Relaxed surfaces of ScPdAu2 (I4/mmm)

Miller indices refer to the conventional cell with roughly a = 4.0 Å, c = 8.4 Å. A slab's termination, or an adsorbate's site, needn't be the most stable one. Unless it was free, the lattice is the bulk crystal's, which may come from another functional.

A (112) slab with C added as an adsorbate (8 Au, 1 C, 4 Pd and 4 Sc atoms), relaxed in RPBE with the first 8 atoms held:
17
Lattice="5.2107 0 0 0 5.7451 0 0 0 22.0899" pbc="T T F"
Au 2.825 1.453 6.085
Au 2.825 4.292 6.085
Pd 0.148 2.873 6.233
Sc 0.15 0 6.315
Sc 3.708 2.873 8.483
Pd 3.679 0 8.568
Au 1.11 1.431 8.624
Au 1.11 4.314 8.624
Au 4.566 1.478 10.94
Au 4.507 4.314 10.905
Pd 2.039 2.81 10.987
Sc 1.978 5.667 11.38
Sc 0.305 3.112 13.292
Pd 4.773 0.177 13.396
C 1.38 5.061 13.488
Au 2.268 1.152 14.047
Au 2.976 3.769 14.276

A (112) slab with C added as an adsorbate (8 Au, 1 C, 4 Pd and 4 Sc atoms), relaxed in RPBE with the first 8 atoms held:
17
Lattice="5.2107 0 0 0 5.7451 0 0 0 22.0899" pbc="T T F"
Au 2.825 1.453 6.085
Au 2.825 4.292 6.085
Pd 0.148 2.873 6.233
Sc 0.15 0 6.315
Sc 3.708 2.873 8.483
Pd 3.679 0 8.568
Au 1.11 1.431 8.624
Au 1.11 4.314 8.624
Sc 2.019 0.001 11.006
Au 4.592 1.477 11.008
Pd 2.039 2.883 11.012
Au 4.644 4.311 10.981
Pd 0.272 0.041 13.379
Au 2.892 4.396 13.418
Au 2.947 1.488 13.465
Sc 0.294 3.057 13.523
C 1.175 1.341 14.453

A (112) slab (8 Au, 4 Pd and 4 Sc atoms), relaxed in RPBE with the first 8 atoms held:
16
Lattice="5.2107 0 0 0 5.7451 0 0 0 22.0899" pbc="T T F"
Au 2.825 1.453 6.085
Au 2.825 4.292 6.085
Pd 0.148 2.873 6.233
Sc 0.15 0 6.315
Sc 3.708 2.873 8.483
Pd 3.679 0 8.568
Au 1.11 1.431 8.624
Au 1.11 4.314 8.624
Au 4.575 1.444 10.965
Pd 2.007 2.873 11.022
Au 4.574 4.301 10.966
Sc 1.981 0 11.108
Sc 0.321 2.873 13.275
Pd 0.328 0 13.353
Au 2.859 1.421 13.515
Au 2.858 4.326 13.516

A (112) slab with CH3 added as an adsorbate (8 Au, 1 C, 3 H, 4 Pd and 4 Sc atoms), relaxed in RPBE with the first 8 atoms held:
20
Lattice="5.2107 0 0 0 5.7451 0 0 0 22.0899" pbc="T T F"
Au 2.825 1.453 6.085
Au 2.825 4.292 6.085
Pd 0.148 2.873 6.233
Sc 0.15 0 6.315
Sc 3.708 2.873 8.483
Pd 3.679 0 8.568
Au 1.11 1.431 8.624
Au 1.11 4.314 8.624
Sc 1.994 0 11.047
Au 4.61 1.453 10.986
Pd 2.035 2.872 10.985
Au 4.609 4.292 10.984
Pd 0.366 5.742 13.294
Au 2.86 1.41 13.388
Au 2.863 4.339 13.387
Sc 0.301 2.874 13.554
C 4.834 2.847 15.673
H 0.664 3.025 16.03
H 4.509 1.88 16.086
H 4.203 3.635 16.108

A (112) slab with CH3 added as an adsorbate (8 Au, 1 C, 3 H, 4 Pd and 4 Sc atoms), relaxed in RPBE with the first 8 atoms held:
20
Lattice="5.2107 0 0 0 5.7451 0 0 0 22.0899" pbc="T T F"
Au 2.825 1.453 6.085
Au 2.825 4.292 6.085
Pd 0.148 2.873 6.233
Sc 0.15 0 6.315
Sc 3.708 2.873 8.483
Pd 3.679 0 8.568
Au 1.11 1.431 8.624
Au 1.11 4.314 8.624
Au 4.615 1.473 10.953
Pd 2.042 2.886 10.995
Sc 1.986 5.732 11.039
Au 4.643 4.339 11.051
Au 2.824 1.386 13.333
Sc 0.257 2.827 13.425
Au 2.767 4.309 13.444
Pd 0.22 0.052 13.464
C 0.118 1.512 15.361
H 1.02 2.089 15.653
H 4.434 2.091 15.669
H 0.125 0.61 15.986
